Relaxed structures from a DFT study of SiH2F adsorbed on Si-terminated MnP-type RhSi(011) (axes b < a < c)

They can include metastable forms and reference structures, such as a clean host or a free molecule. Learned potentials proposed many of the starting structures, and made any amorphous part.

A slab (FH2Rh48Si49), relaxed in rev-vdW-DF2 with the first 48 atoms held:
100
Lattice="13.2151 0 0 -5.5688 11.9845 0 0 0 22.5" pbc="T T F"
Si 12.645 1.027 6
Si 5.431 1.414 6
Si 7.949 4.023 6
Si 0.735 4.41 6
Si 3.253 7.019 6
Si 9.255 7.406 6
Si -1.443 10.016 6
Si 4.559 10.403 6
Rh 10.353 0.718 6.726
Rh 1.421 2.201 6.726
Rh 5.657 3.714 6.726
Rh 9.94 5.197 6.726
Rh 0.961 6.71 6.726
Rh 5.244 8.194 6.726
Rh -3.735 9.707 6.726
Rh 0.548 11.19 6.726
Rh 3.475 0.243 6.992
Rh 7.711 1.756 6.992
Rh -1.221 3.239 6.992
Rh 3.015 4.752 6.992
Rh 7.298 6.235 6.992
Rh -1.681 7.748 6.992
Rh 2.602 9.231 6.992
Rh 6.838 10.744 6.992
Si 3.701 2.543 7.718
Si 9.702 2.93 7.718
Si -0.995 5.539 7.718
Si 5.006 5.926 7.718
Si 7.524 8.535 7.718
Si 0.31 8.922 7.718
Si 2.828 11.531 7.718
Si -4.386 11.918 7.718
Si 0.161 2.173 8.795
Si 6.162 2.559 8.795
Si 8.68 5.169 8.795
Si 1.466 5.556 8.795
Si 3.984 8.165 8.795
Si -3.23 8.552 8.795
Si -0.712 11.161 8.795
Si 5.289 11.548 8.795
Rh 6.848 0.35 9.521
Rh 11.084 1.863 9.521
Rh 2.152 3.346 9.521
Rh 6.388 4.859 9.521
Rh -2.544 6.343 9.521
Rh 1.692 7.856 9.521
Rh 5.975 9.339 9.521
Rh -3.004 10.852 9.521
Rh 4.226 1.398 9.736
Rh 8.437 2.907 9.719
Rh -0.485 4.395 9.736
Rh 3.745 5.913 9.723
Rh -0.947 8.911 9.737
Rh 3.352 10.386 9.737
Rh 7.569 11.903 9.73
Rh 8.037 7.382 9.77
Si 9.131 0.709 10.485
Si 1.929 1.082 10.484
Si 4.429 3.706 10.46
Si 10.401 4.088 10.548
Si -0.263 6.7 10.483
Si 5.737 7.086 10.465
Si 8.253 9.706 10.477
Si 1.062 10.071 10.487
Si 7.053 3.794 11.623
Si 9.483 6.466 11.64
Si 5.639 0.464 11.658
Si 11.718 0.808 11.651
Si 0.908 3.461 11.652
Si 2.34 6.805 11.657
Si 4.763 9.468 11.66
Si -2.358 9.796 11.665
Rh 3.013 4.577 12.24
Rh 3.332 0.181 12.269
Rh 7.738 1.603 12.267
Rh -1.395 3.185 12.272
Rh -1.661 7.582 12.284
Rh 2.473 9.166 12.277
Rh 6.853 10.586 12.276
Rh 7.211 6.118 12.406
Rh 0.724 1.175 12.508
Rh 5.03 2.645 12.472
Rh 0.347 5.647 12.501
Rh 4.585 7.154 12.508
Rh 8.851 8.637 12.481
Rh -0.131 10.165 12.515
Rh 4.156 11.639 12.511
Rh 9.245 4.213 12.794
Si 2.72 2.355 13.035
Si 5.214 4.931 13.001
Si 0.576 7.953 13.041
Si 6.546 8.372 13.05
Si -4.13 10.945 13.036
Si 9.975 1.94 13.065
Si -1.911 5.362 13.076
Si 1.86 11.347 13.059
H 8.891 4.047 14.542
Si 7.946 5.406 14.513
F 6.719 4.814 15.423
H 8.645 6.363 15.418

A slab (FH2Rh48Si49), relaxed in rev-vdW-DF2 with the first 48 atoms held:
100
Lattice="13.2151 0 0 -5.5688 11.9845 0 0 0 22.5" pbc="T T F"
Si 12.645 1.027 6
Si 5.431 1.414 6
Si 7.949 4.023 6
Si 0.735 4.41 6
Si 3.253 7.019 6
Si 9.255 7.406 6
Si -1.443 10.016 6
Si 4.559 10.403 6
Rh 10.353 0.718 6.726
Rh 1.421 2.201 6.726
Rh 5.657 3.714 6.726
Rh 9.94 5.197 6.726
Rh 0.961 6.71 6.726
Rh 5.244 8.194 6.726
Rh -3.735 9.707 6.726
Rh 0.548 11.19 6.726
Rh 3.475 0.243 6.992
Rh 7.711 1.756 6.992
Rh -1.221 3.239 6.992
Rh 3.015 4.752 6.992
Rh 7.298 6.235 6.992
Rh -1.681 7.748 6.992
Rh 2.602 9.231 6.992
Rh 6.838 10.744 6.992
Si 3.701 2.543 7.718
Si 9.702 2.93 7.718
Si -0.995 5.539 7.718
Si 5.006 5.926 7.718
Si 7.524 8.535 7.718
Si 0.31 8.922 7.718
Si 2.828 11.531 7.718
Si -4.386 11.918 7.718
Si 0.161 2.173 8.795
Si 6.162 2.559 8.795
Si 8.68 5.169 8.795
Si 1.466 5.556 8.795
Si 3.984 8.165 8.795
Si -3.23 8.552 8.795
Si -0.712 11.161 8.795
Si 5.289 11.548 8.795
Rh 6.848 0.35 9.521
Rh 11.084 1.863 9.521
Rh 2.152 3.346 9.521
Rh 6.388 4.859 9.521
Rh -2.544 6.343 9.521
Rh 1.692 7.856 9.521
Rh 5.975 9.339 9.521
Rh -3.004 10.852 9.521
Rh 4.221 1.398 9.736
Rh 8.444 2.925 9.74
Rh -0.475 4.39 9.723
Rh 3.747 5.918 9.738
Rh 8.037 7.379 9.722
Rh 3.346 10.382 9.73
Rh 7.577 11.899 9.734
Rh -0.952 8.901 9.771
Si 9.124 0.707 10.485
Si 1.927 1.087 10.485
Si 4.426 3.709 10.489
Si 10.453 4.078 10.461
Si -0.25 6.69 10.468
Si 5.75 7.08 10.486
Si 8.279 9.66 10.545
Si 1.066 10.075 10.479
Si 9.42 6.489 11.616
Si -2.393 9.824 11.638
Si 5.617 0.488 11.665
Si 11.712 0.781 11.653
Si 0.927 3.489 11.658
Si 6.998 3.809 11.661
Si 2.32 6.81 11.662
Si 4.749 9.468 11.652
Rh -1.376 3.158 12.241
Rh 3.315 0.187 12.283
Rh 7.714 1.597 12.271
Rh 3.011 4.606 12.281
Rh 7.149 6.191 12.271
Rh 2.453 9.175 12.28
Rh 6.867 10.56 12.269
Rh -1.752 7.61 12.391
Rh 0.715 1.191 12.505
Rh 5.013 2.663 12.517
Rh 9.235 4.176 12.475
Rh 0.298 5.671 12.513
Rh 4.545 7.173 12.513
Rh -0.159 10.162 12.479
Rh 4.147 11.634 12.508
Rh 8.883 8.655 12.802
Si 9.944 1.957 13.035
Si 2.709 2.372 13.044
Si -1.98 5.301 13
Si 1.836 11.351 13.037
Si 5.246 4.967 13.063
Si 0.571 7.964 13.054
Si 6.513 8.364 13.06
Si -4.159 11.008 13.087
Si -2.788 7.807 14.491
H 8.815 8.256 14.523
H -2.95 6.542 15.289
F -2.1 8.855 15.515

A slab (FH2Rh48Si49), relaxed in rev-vdW-DF2 with the first 48 atoms held:
100
Lattice="13.2151 0 0 -5.5688 11.9845 0 0 0 22.5" pbc="T T F"
Si 12.645 1.027 6
Si 5.431 1.414 6
Si 7.949 4.023 6
Si 0.735 4.41 6
Si 3.253 7.019 6
Si 9.255 7.406 6
Si -1.443 10.016 6
Si 4.559 10.403 6
Rh 10.353 0.718 6.726
Rh 1.421 2.201 6.726
Rh 5.657 3.714 6.726
Rh 9.94 5.197 6.726
Rh 0.961 6.71 6.726
Rh 5.244 8.194 6.726
Rh -3.735 9.707 6.726
Rh 0.548 11.19 6.726
Rh 3.475 0.243 6.992
Rh 7.711 1.756 6.992
Rh -1.221 3.239 6.992
Rh 3.015 4.752 6.992
Rh 7.298 6.235 6.992
Rh -1.681 7.748 6.992
Rh 2.602 9.231 6.992
Rh 6.838 10.744 6.992
Si 3.701 2.543 7.718
Si 9.702 2.93 7.718
Si -0.995 5.539 7.718
Si 5.006 5.926 7.718
Si 7.524 8.535 7.718
Si 0.31 8.922 7.718
Si 2.828 11.531 7.718
Si -4.386 11.918 7.718
Si 0.161 2.173 8.795
Si 6.162 2.559 8.795
Si 8.68 5.169 8.795
Si 1.466 5.556 8.795
Si 3.984 8.165 8.795
Si -3.23 8.552 8.795
Si -0.712 11.161 8.795
Si 5.289 11.548 8.795
Rh 6.848 0.35 9.521
Rh 11.084 1.863 9.521
Rh 2.152 3.346 9.521
Rh 6.388 4.859 9.521
Rh -2.544 6.343 9.521
Rh 1.692 7.856 9.521
Rh 5.975 9.339 9.521
Rh -3.004 10.852 9.521
Rh 4.221 1.393 9.734
Rh 8.444 2.921 9.742
Rh -0.475 4.389 9.731
Rh 3.749 5.906 9.727
Rh 8.045 7.387 9.734
Rh 3.342 10.381 9.731
Rh 7.572 11.908 9.733
Rh -0.944 8.908 9.772
Si 9.125 0.704 10.48
Si 1.931 1.086 10.489
Si 4.432 3.7 10.481
Si 10.453 4.078 10.482
Si -0.253 6.69 10.467
Si 5.752 7.072 10.486
Si 8.246 9.694 10.47
Si 1.042 10.085 10.53
Si 2.345 6.771 11.615
Si -2.386 9.806 11.602
Si 5.615 0.439 11.663
Si 11.712 0.796 11.662
Si 0.924 3.464 11.658
Si 7.01 3.788 11.666
Si 9.439 6.451 11.655
Si 4.748 9.448 11.653
Rh 3.322 0.164 12.281
Rh 7.703 1.564 12.275
Rh -1.375 3.165 12.273
Rh 3.017 4.578 12.267
Rh 7.143 6.162 12.274
Rh 2.449 9.164 12.27
Rh 6.841 10.564 12.259
Rh -1.738 7.603 12.383
Rh 0.721 1.173 12.513
Rh 5.016 2.631 12.495
Rh 9.24 4.16 12.498
Rh 0.301 5.647 12.496
Rh 4.546 7.159 12.511
Rh 8.847 8.64 12.491
Rh 4.149 11.625 12.499
Rh -0.202 10.103 12.708
Si 9.938 1.945 13.036
Si 2.716 2.348 13.049
Si 5.247 4.94 13.046
Si 6.542 8.339 13.047
Si -4.166 10.951 13.027
Si -1.986 5.326 13.077
Si 0.693 7.871 13.068
Si 1.857 11.323 13.054
Si -1.579 8.782 14.42
H -0.746 10.242 14.373
F -2.894 9.358 15.197
H -0.834 8.083 15.519

A slab (FH2Rh48Si49), relaxed in rev-vdW-DF2 with the first 48 atoms held:
100
Lattice="13.2151 0 0 -5.5688 11.9845 0 0 0 22.5" pbc="T T F"
Si 12.645 1.027 6
Si 5.431 1.414 6
Si 7.949 4.023 6
Si 0.735 4.41 6
Si 3.253 7.019 6
Si 9.255 7.406 6
Si -1.443 10.016 6
Si 4.559 10.403 6
Rh 10.353 0.718 6.726
Rh 1.421 2.201 6.726
Rh 5.657 3.714 6.726
Rh 9.94 5.197 6.726
Rh 0.961 6.71 6.726
Rh 5.244 8.194 6.726
Rh -3.735 9.707 6.726
Rh 0.548 11.19 6.726
Rh 3.475 0.243 6.992
Rh 7.711 1.756 6.992
Rh -1.221 3.239 6.992
Rh 3.015 4.752 6.992
Rh 7.298 6.235 6.992
Rh -1.681 7.748 6.992
Rh 2.602 9.231 6.992
Rh 6.838 10.744 6.992
Si 3.701 2.543 7.718
Si 9.702 2.93 7.718
Si -0.995 5.539 7.718
Si 5.006 5.926 7.718
Si 7.524 8.535 7.718
Si 0.31 8.922 7.718
Si 2.828 11.531 7.718
Si -4.386 11.918 7.718
Si 0.161 2.173 8.795
Si 6.162 2.559 8.795
Si 8.68 5.169 8.795
Si 1.466 5.556 8.795
Si 3.984 8.165 8.795
Si -3.23 8.552 8.795
Si -0.712 11.161 8.795
Si 5.289 11.548 8.795
Rh 6.848 0.35 9.521
Rh 11.084 1.863 9.521
Rh 2.152 3.346 9.521
Rh 6.388 4.859 9.521
Rh -2.544 6.343 9.521
Rh 1.692 7.856 9.521
Rh 5.975 9.339 9.521
Rh -3.004 10.852 9.521
Rh 4.221 1.392 9.726
Rh 8.444 2.919 9.736
Rh 8.047 7.382 9.733
Rh -0.953 8.919 9.718
Rh 3.35 10.382 9.72
Rh 7.568 11.91 9.736
Rh -0.46 4.426 9.779
Rh 3.741 5.905 9.766
Si -0.263 6.741 10.447
Si 9.119 0.707 10.485
Si 1.933 1.071 10.463
Si 4.449 3.691 10.458
Si 10.447 4.074 10.503
Si 5.757 7.076 10.473
Si 8.247 9.693 10.477
Si 1.065 10.07 10.475
Si 0.888 3.405 11.623
Si 5.616 0.456 11.669
Si 11.685 0.79 11.669
Si 7.012 3.786 11.664
Si 9.447 6.434 11.672
Si 2.248 6.839 11.678
Si 4.728 9.453 11.66
Si -2.389 9.737 11.658
Rh 3.313 0.136 12.232
Rh -1.65 7.521 12.213
Rh 2.437 9.164 12.234
Rh 7.691 1.576 12.266
Rh -1.398 3.147 12.295
Rh 7.134 6.157 12.265
Rh 6.833 10.557 12.263
Rh 2.93 4.573 12.381
Rh -0.179 10.126 12.447
Rh 0.712 1.138 12.481
Rh 4.984 2.65 12.496
Rh 9.231 4.164 12.523
Rh 0.327 5.565 12.54
Rh 4.514 7.14 12.472
Rh 8.836 8.609 12.489
Rh 4.126 11.625 12.501
Si 2.71 2.276 13.024
Si 5.247 4.946 13.026
Si 6.516 8.328 13.027
Si -4.15 10.909 13.035
Si 9.92 1.935 13.06
Si -1.981 5.335 13.108
Si 1.818 11.297 13.06
Si 0.511 7.965 13.31
Si 1.807 5.184 14.337
H 0.661 7.925 14.806
H 2.378 6.248 15.22
F 1.358 4.043 15.4

A slab (FH2Rh48Si49), relaxed in rev-vdW-DF2 with the first 48 atoms held:
100
Lattice="13.2151 0 0 -5.5688 11.9845 0 0 0 22.5" pbc="T T F"
Si 12.645 1.027 6
Si 5.431 1.414 6
Si 7.949 4.023 6
Si 0.735 4.41 6
Si 3.253 7.019 6
Si 9.255 7.406 6
Si -1.443 10.016 6
Si 4.559 10.403 6
Rh 10.353 0.718 6.726
Rh 1.421 2.201 6.726
Rh 5.657 3.714 6.726
Rh 9.94 5.197 6.726
Rh 0.961 6.71 6.726
Rh 5.244 8.194 6.726
Rh -3.735 9.707 6.726
Rh 0.548 11.19 6.726
Rh 3.475 0.243 6.992
Rh 7.711 1.756 6.992
Rh -1.221 3.239 6.992
Rh 3.015 4.752 6.992
Rh 7.298 6.235 6.992
Rh -1.681 7.748 6.992
Rh 2.602 9.231 6.992
Rh 6.838 10.744 6.992
Si 3.701 2.543 7.718
Si 9.702 2.93 7.718
Si -0.995 5.539 7.718
Si 5.006 5.926 7.718
Si 7.524 8.535 7.718
Si 0.31 8.922 7.718
Si 2.828 11.531 7.718
Si -4.386 11.918 7.718
Si 0.161 2.173 8.795
Si 6.162 2.559 8.795
Si 8.68 5.169 8.795
Si 1.466 5.556 8.795
Si 3.984 8.165 8.795
Si -3.23 8.552 8.795
Si -0.712 11.161 8.795
Si 5.289 11.548 8.795
Rh 6.848 0.35 9.521
Rh 11.084 1.863 9.521
Rh 2.152 3.346 9.521
Rh 6.388 4.859 9.521
Rh -2.544 6.343 9.521
Rh 1.692 7.856 9.521
Rh 5.975 9.339 9.521
Rh -3.004 10.852 9.521
Rh 4.223 1.395 9.732
Rh 8.439 2.917 9.73
Rh -0.471 4.394 9.737
Rh 3.749 5.918 9.733
Rh 8.044 7.39 9.735
Rh -0.953 8.908 9.725
Rh 7.57 11.907 9.735
Rh 3.339 10.377 9.772
Si 9.123 0.719 10.479
Si 1.932 1.082 10.485
Si 4.431 3.704 10.481
Si 10.447 4.08 10.484
Si -0.269 6.704 10.472
Si 5.751 7.078 10.487
Si 8.255 9.699 10.489
Si 1.041 10.075 10.468
Si 2.322 6.789 11.643
Si 4.771 9.468 11.645
Si 5.623 0.476 11.656
Si 11.716 0.803 11.664
Si 0.929 3.459 11.664
Si 7.013 3.804 11.66
Si 9.433 6.465 11.664
Si -2.369 9.794 11.661
Rh 3.333 0.171 12.269
Rh 7.716 1.598 12.272
Rh -1.375 3.17 12.268
Rh 3.023 4.581 12.258
Rh 7.134 6.169 12.271
Rh -1.685 7.578 12.255
Rh 6.848 10.581 12.277
Rh 2.516 9.105 12.444
Rh 0.729 1.171 12.508
Rh 5.022 2.647 12.504
Rh 9.238 4.172 12.505
Rh 0.32 5.639 12.486
Rh 4.548 7.167 12.528
Rh 8.847 8.643 12.51
Rh -0.118 10.147 12.502
Rh 4.142 11.637 12.492
Si 9.947 1.958 13.04
Si 2.722 2.35 13.048
Si 5.248 4.947 13.05
Si -1.983 5.347 13.04
Si 0.525 7.928 13.038
Si -4.136 10.945 13.049
Si 1.834 11.371 13.039
Si 6.555 8.346 13.054
Si 3.248 8.878 14.69
H 4.589 9.486 14.982
F 3.331 7.339 15.246
H 2.272 9.529 15.626
